Relaxed structures from a DFT study of Rh(PF3)3 adsorbed on Si-terminated MnP-type RhSi(011) (axes b < a < c)

They can include metastable forms and reference structures, such as a clean host or a free molecule. Learned potentials proposed many of the starting structures, and made any amorphous part.

A slab (F9P3Rh49Si48), relaxed in rev-vdW-DF2 with the first 48 atoms held:
109
Lattice="13.2151 0 0 -5.5688 11.9845 0 0 0 25" pbc="T T F"
Si 12.645 1.027 6
Si 5.431 1.414 6
Si 7.949 4.023 6
Si 0.735 4.41 6
Si 3.253 7.019 6
Si 9.255 7.406 6
Si -1.443 10.016 6
Si 4.559 10.403 6
Rh 10.353 0.718 6.726
Rh 1.421 2.201 6.726
Rh 5.657 3.714 6.726
Rh 9.94 5.197 6.726
Rh 0.961 6.71 6.726
Rh 5.244 8.194 6.726
Rh -3.735 9.707 6.726
Rh 0.548 11.19 6.726
Rh 3.475 0.243 6.992
Rh 7.711 1.756 6.992
Rh -1.221 3.239 6.992
Rh 3.015 4.752 6.992
Rh 7.298 6.235 6.992
Rh -1.681 7.748 6.992
Rh 2.602 9.231 6.992
Rh 6.838 10.744 6.992
Si 3.701 2.543 7.718
Si 9.702 2.93 7.718
Si -0.995 5.539 7.718
Si 5.006 5.926 7.718
Si 7.524 8.535 7.718
Si 0.31 8.922 7.718
Si 2.828 11.531 7.718
Si -4.386 11.918 7.718
Si 0.161 2.173 8.795
Si 6.162 2.559 8.795
Si 8.68 5.169 8.795
Si 1.466 5.556 8.795
Si 3.984 8.165 8.795
Si -3.23 8.552 8.795
Si -0.712 11.161 8.795
Si 5.289 11.548 8.795
Rh 6.848 0.35 9.521
Rh 11.084 1.863 9.521
Rh 2.152 3.346 9.521
Rh 6.388 4.859 9.521
Rh -2.544 6.343 9.521
Rh 1.692 7.856 9.521
Rh 5.975 9.339 9.521
Rh -3.004 10.852 9.521
Rh 4.224 1.399 9.736
Rh 8.44 2.92 9.732
Rh -0.472 4.391 9.731
Rh 3.748 5.925 9.738
Rh 8.05 7.385 9.727
Rh -0.951 8.913 9.731
Rh 3.352 10.381 9.729
Rh 7.566 11.905 9.733
Si 9.127 0.706 10.476
Si 1.927 1.085 10.486
Si 4.418 3.709 10.494
Si 10.45 4.076 10.477
Si -0.268 6.7 10.477
Si 5.757 7.096 10.462
Si 8.238 9.7 10.476
Si 1.057 10.073 10.481
Si 9.441 6.446 11.641
Si 5.61 0.466 11.665
Si 11.709 0.777 11.666
Si 0.925 3.453 11.665
Si 6.986 3.791 11.671
Si 2.303 6.774 11.664
Si 4.757 9.418 11.675
Si -2.384 9.789 11.666
Rh 7.144 6.154 12.2
Rh 3.312 0.172 12.268
Rh 7.709 1.576 12.251
Rh -1.382 3.158 12.256
Rh 3.008 4.559 12.274
Rh -1.684 7.571 12.25
Rh 2.438 9.155 12.252
Rh 6.83 10.547 12.273
Rh 0.713 1.162 12.505
Rh 5.018 2.647 12.507
Rh 9.232 4.152 12.49
Rh 0.312 5.632 12.496
Rh 4.52 7.11 12.456
Rh 8.836 8.623 12.463
Rh -0.159 10.156 12.501
Rh 4.142 11.615 12.489
Si 9.938 1.939 13.035
Si -1.989 5.334 13.037
Si 0.539 7.942 13.038
Si -4.161 10.928 13.049
Si 1.84 11.331 13.041
Si 2.704 2.345 13.066
Si 5.229 4.948 13.143
Si 6.525 8.299 13.132
Rh 6.046 6.533 14.883
F 9.198 7.565 15.398
F 7.209 3.479 15.605
F 2.785 6.867 15.612
F 3.904 8.991 15.631
P 4.238 7.458 15.802
P 7.71 7.59 15.937
P 6.155 4.592 15.978
F 4.884 3.67 16.155
F 7.612 9.138 16.241
F 8.024 7.117 17.409
F 4.241 7.437 17.388
F 6.517 4.71 17.509

A slab (F9P3Rh49Si48), relaxed in rev-vdW-DF2 with the first 48 atoms held:
109
Lattice="13.2151 0 0 -5.5688 11.9845 0 0 0 25" pbc="T T F"
Si 12.645 1.027 6
Si 5.431 1.414 6
Si 7.949 4.023 6
Si 0.735 4.41 6
Si 3.253 7.019 6
Si 9.255 7.406 6
Si -1.443 10.016 6
Si 4.559 10.403 6
Rh 10.353 0.718 6.726
Rh 1.421 2.201 6.726
Rh 5.657 3.714 6.726
Rh 9.94 5.197 6.726
Rh 0.961 6.71 6.726
Rh 5.244 8.194 6.726
Rh -3.735 9.707 6.726
Rh 0.548 11.19 6.726
Rh 3.475 0.243 6.992
Rh 7.711 1.756 6.992
Rh -1.221 3.239 6.992
Rh 3.015 4.752 6.992
Rh 7.298 6.235 6.992
Rh -1.681 7.748 6.992
Rh 2.602 9.231 6.992
Rh 6.838 10.744 6.992
Si 3.701 2.543 7.718
Si 9.702 2.93 7.718
Si -0.995 5.539 7.718
Si 5.006 5.926 7.718
Si 7.524 8.535 7.718
Si 0.31 8.922 7.718
Si 2.828 11.531 7.718
Si -4.386 11.918 7.718
Si 0.161 2.173 8.795
Si 6.162 2.559 8.795
Si 8.68 5.169 8.795
Si 1.466 5.556 8.795
Si 3.984 8.165 8.795
Si -3.23 8.552 8.795
Si -0.712 11.161 8.795
Si 5.289 11.548 8.795
Rh 6.848 0.35 9.521
Rh 11.084 1.863 9.521
Rh 2.152 3.346 9.521
Rh 6.388 4.859 9.521
Rh -2.544 6.343 9.521
Rh 1.692 7.856 9.521
Rh 5.975 9.339 9.521
Rh -3.004 10.852 9.521
Rh 4.224 1.395 9.732
Rh 8.447 2.925 9.738
Rh -0.465 4.398 9.739
Rh 3.743 5.915 9.73
Rh 8.048 7.386 9.73
Rh -0.955 8.915 9.738
Rh 3.349 10.381 9.731
Rh 7.568 11.911 9.732
Si 9.129 0.708 10.487
Si 1.932 1.08 10.48
Si 4.431 3.704 10.482
Si 10.458 4.072 10.502
Si -0.26 6.715 10.464
Si 5.751 7.076 10.475
Si 8.248 9.699 10.471
Si 1.067 10.064 10.473
Si 5.623 0.468 11.668
Si 11.697 0.801 11.667
Si 0.913 3.439 11.659
Si 7.017 3.789 11.667
Si 9.46 6.436 11.671
Si 2.284 6.783 11.669
Si 4.729 9.451 11.663
Si -2.389 9.782 11.65
Rh 7.139 6.16 12.249
Rh -1.676 7.582 12.246
Rh 3.319 0.167 12.259
Rh 7.718 1.581 12.266
Rh -1.393 3.154 12.282
Rh 3.018 4.57 12.253
Rh 2.431 9.143 12.262
Rh 6.832 10.565 12.255
Rh 0.291 5.593 12.432
Rh 0.718 1.159 12.499
Rh 5.02 2.641 12.503
Rh 9.243 4.175 12.518
Rh 4.531 7.154 12.488
Rh 8.828 8.624 12.477
Rh -0.158 10.152 12.462
Rh 4.14 11.624 12.506
Si 2.717 2.34 13.042
Si 5.243 4.948 13.041
Si 6.524 8.334 13.032
Si -4.155 10.931 13.031
Si 1.835 11.321 13.05
Si 9.941 1.946 13.067
Si 0.531 7.918 13.113
Si -1.976 5.333 13.174
Rh -0.785 6.672 14.897
F 9.175 7.309 15.422
F 0.374 3.585 15.535
F -2.692 9.265 15.709
P -2.549 7.69 15.787
F 2.332 7.416 15.899
P -0.637 4.72 15.962
P 0.799 7.759 16.044
F 0.894 9.336 16.07
F 11.298 3.815 16.162
F -2.692 7.56 17.358
F -0.213 4.802 17.48
F 0.698 7.556 17.607

A slab (F9P3Rh49Si48), relaxed in rev-vdW-DF2 with the first 48 atoms held:
109
Lattice="13.2151 0 0 -5.5688 11.9845 0 0 0 25" pbc="T T F"
Si 12.645 1.027 6
Si 5.431 1.414 6
Si 7.949 4.023 6
Si 0.735 4.41 6
Si 3.253 7.019 6
Si 9.255 7.406 6
Si -1.443 10.016 6
Si 4.559 10.403 6
Rh 10.353 0.718 6.726
Rh 1.421 2.201 6.726
Rh 5.657 3.714 6.726
Rh 9.94 5.197 6.726
Rh 0.961 6.71 6.726
Rh 5.244 8.194 6.726
Rh -3.735 9.707 6.726
Rh 0.548 11.19 6.726
Rh 3.475 0.243 6.992
Rh 7.711 1.756 6.992
Rh -1.221 3.239 6.992
Rh 3.015 4.752 6.992
Rh 7.298 6.235 6.992
Rh -1.681 7.748 6.992
Rh 2.602 9.231 6.992
Rh 6.838 10.744 6.992
Si 3.701 2.543 7.718
Si 9.702 2.93 7.718
Si -0.995 5.539 7.718
Si 5.006 5.926 7.718
Si 7.524 8.535 7.718
Si 0.31 8.922 7.718
Si 2.828 11.531 7.718
Si -4.386 11.918 7.718
Si 0.161 2.173 8.795
Si 6.162 2.559 8.795
Si 8.68 5.169 8.795
Si 1.466 5.556 8.795
Si 3.984 8.165 8.795
Si -3.23 8.552 8.795
Si -0.712 11.161 8.795
Si 5.289 11.548 8.795
Rh 6.848 0.35 9.521
Rh 11.084 1.863 9.521
Rh 2.152 3.346 9.521
Rh 6.388 4.859 9.521
Rh -2.544 6.343 9.521
Rh 1.692 7.856 9.521
Rh 5.975 9.339 9.521
Rh -3.004 10.852 9.521
Rh 4.227 1.393 9.727
Rh 8.441 2.921 9.731
Rh -0.472 4.389 9.729
Rh 3.743 5.912 9.733
Rh 8.047 7.392 9.736
Rh -0.952 8.912 9.732
Rh 3.352 10.383 9.731
Rh 7.572 11.917 9.738
Si 9.124 0.708 10.477
Si 1.934 1.103 10.462
Si 4.415 3.707 10.476
Si 10.448 4.08 10.481
Si -0.265 6.698 10.476
Si 5.75 7.077 10.486
Si 8.241 9.701 10.494
Si 1.058 10.068 10.477
Si 5.618 0.454 11.641
Si 11.695 0.782 11.664
Si 0.934 3.426 11.675
Si 7.008 3.797 11.666
Si 9.433 6.458 11.665
Si 2.317 6.77 11.666
Si 4.748 9.445 11.665
Si -2.406 9.783 11.671
Rh 3.32 0.162 12.2
Rh 7.708 1.578 12.25
Rh -1.386 3.163 12.252
Rh 3.007 4.554 12.273
Rh 7.135 6.164 12.268
Rh -1.683 7.568 12.251
Rh 2.441 9.15 12.256
Rh 6.831 10.552 12.274
Rh 0.697 1.118 12.456
Rh 5.013 2.631 12.463
Rh 9.233 4.163 12.501
Rh 0.319 5.623 12.489
Rh 4.537 7.154 12.505
Rh 8.841 8.639 12.507
Rh -0.16 10.145 12.49
Rh 4.135 11.624 12.496
Si 9.931 1.949 13.038
Si 5.231 4.935 13.049
Si -1.983 5.338 13.041
Si 0.546 7.931 13.035
Si 1.834 11.326 13.037
Si 2.702 2.307 13.132
Si 6.527 8.337 13.066
Si -4.163 10.94 13.143
Rh 2.223 0.542 14.883
F 5.378 1.566 15.396
F 12.178 0.885 15.614
F 0.087 3.006 15.629
F -2.197 9.467 15.61
P 0.418 1.472 15.803
P 3.89 1.593 15.937
P -3.246 10.585 15.98
F 3.796 3.14 16.244
F 8.693 9.67 16.157
F 4.205 1.116 17.407
F 0.422 1.454 17.388
F -2.886 10.703 17.511

A slab (F9P3Rh49Si48), relaxed in rev-vdW-DF2 with the first 48 atoms held:
109
Lattice="13.2151 0 0 -5.5688 11.9845 0 0 0 25" pbc="T T F"
Si 12.645 1.027 6
Si 5.431 1.414 6
Si 7.949 4.023 6
Si 0.735 4.41 6
Si 3.253 7.019 6
Si 9.255 7.406 6
Si -1.443 10.016 6
Si 4.559 10.403 6
Rh 10.353 0.718 6.726
Rh 1.421 2.201 6.726
Rh 5.657 3.714 6.726
Rh 9.94 5.197 6.726
Rh 0.961 6.71 6.726
Rh 5.244 8.194 6.726
Rh -3.735 9.707 6.726
Rh 0.548 11.19 6.726
Rh 3.475 0.243 6.992
Rh 7.711 1.756 6.992
Rh -1.221 3.239 6.992
Rh 3.015 4.752 6.992
Rh 7.298 6.235 6.992
Rh -1.681 7.748 6.992
Rh 2.602 9.231 6.992
Rh 6.838 10.744 6.992
Si 3.701 2.543 7.718
Si 9.702 2.93 7.718
Si -0.995 5.539 7.718
Si 5.006 5.926 7.718
Si 7.524 8.535 7.718
Si 0.31 8.922 7.718
Si 2.828 11.531 7.718
Si -4.386 11.918 7.718
Si 0.161 2.173 8.795
Si 6.162 2.559 8.795
Si 8.68 5.169 8.795
Si 1.466 5.556 8.795
Si 3.984 8.165 8.795
Si -3.23 8.552 8.795
Si -0.712 11.161 8.795
Si 5.289 11.548 8.795
Rh 6.848 0.35 9.521
Rh 11.084 1.863 9.521
Rh 2.152 3.346 9.521
Rh 6.388 4.859 9.521
Rh -2.544 6.343 9.521
Rh 1.692 7.856 9.521
Rh 5.975 9.339 9.521
Rh -3.004 10.852 9.521
Rh 4.224 1.395 9.731
Rh 8.444 2.923 9.735
Rh -0.465 4.398 9.737
Rh 3.742 5.916 9.729
Rh 8.046 7.386 9.732
Rh -0.955 8.914 9.729
Rh 3.348 10.38 9.735
Rh 7.568 11.909 9.731
Si 9.127 0.708 10.485
Si 1.93 1.082 10.479
Si 4.43 3.705 10.48
Si 10.458 4.071 10.492
Si -0.25 6.713 10.464
Si 5.749 7.076 10.477
Si 8.249 9.696 10.476
Si 1.066 10.06 10.476
Si -2.392 9.781 11.643
Si 5.622 0.466 11.666
Si 11.699 0.796 11.664
Si 0.914 3.444 11.663
Si 7.013 3.787 11.665
Si 9.448 6.437 11.669
Si 2.274 6.787 11.677
Si 4.726 9.447 11.666
Rh -1.689 7.574 12.207
Rh 3.316 0.165 12.254
Rh 7.716 1.579 12.266
Rh -1.391 3.15 12.271
Rh 3.015 4.571 12.25
Rh 7.136 6.158 12.253
Rh 2.426 9.14 12.278
Rh 6.832 10.563 12.255
Rh 0.717 1.159 12.499
Rh 5.017 2.638 12.501
Rh 9.242 4.168 12.504
Rh 0.285 5.595 12.451
Rh 4.528 7.153 12.489
Rh 8.83 8.625 12.489
Rh -0.16 10.149 12.46
Rh 4.141 11.623 12.502
Si 2.715 2.34 13.041
Si 5.24 4.945 13.04
Si 6.526 8.331 13.037
Si -4.154 10.931 13.037
Si 1.838 11.32 13.044
Si 9.943 1.943 13.062
Si -1.976 5.328 13.133
Si 0.518 7.919 13.148
Rh -0.889 6.733 14.875
F -0.69 10.09 15.437
F 2.382 6.3 15.547
F 1.147 4.26 15.77
P 0.905 5.82 15.835
F 9.207 5.886 15.778
P -1.291 8.691 15.874
P -2.468 5.659 16.027
F -2.802 9.147 16.002
F 10.748 4.09 16.187
F 0.957 5.957 17.411
F -0.917 8.785 17.405
F -2.468 6.011 17.569
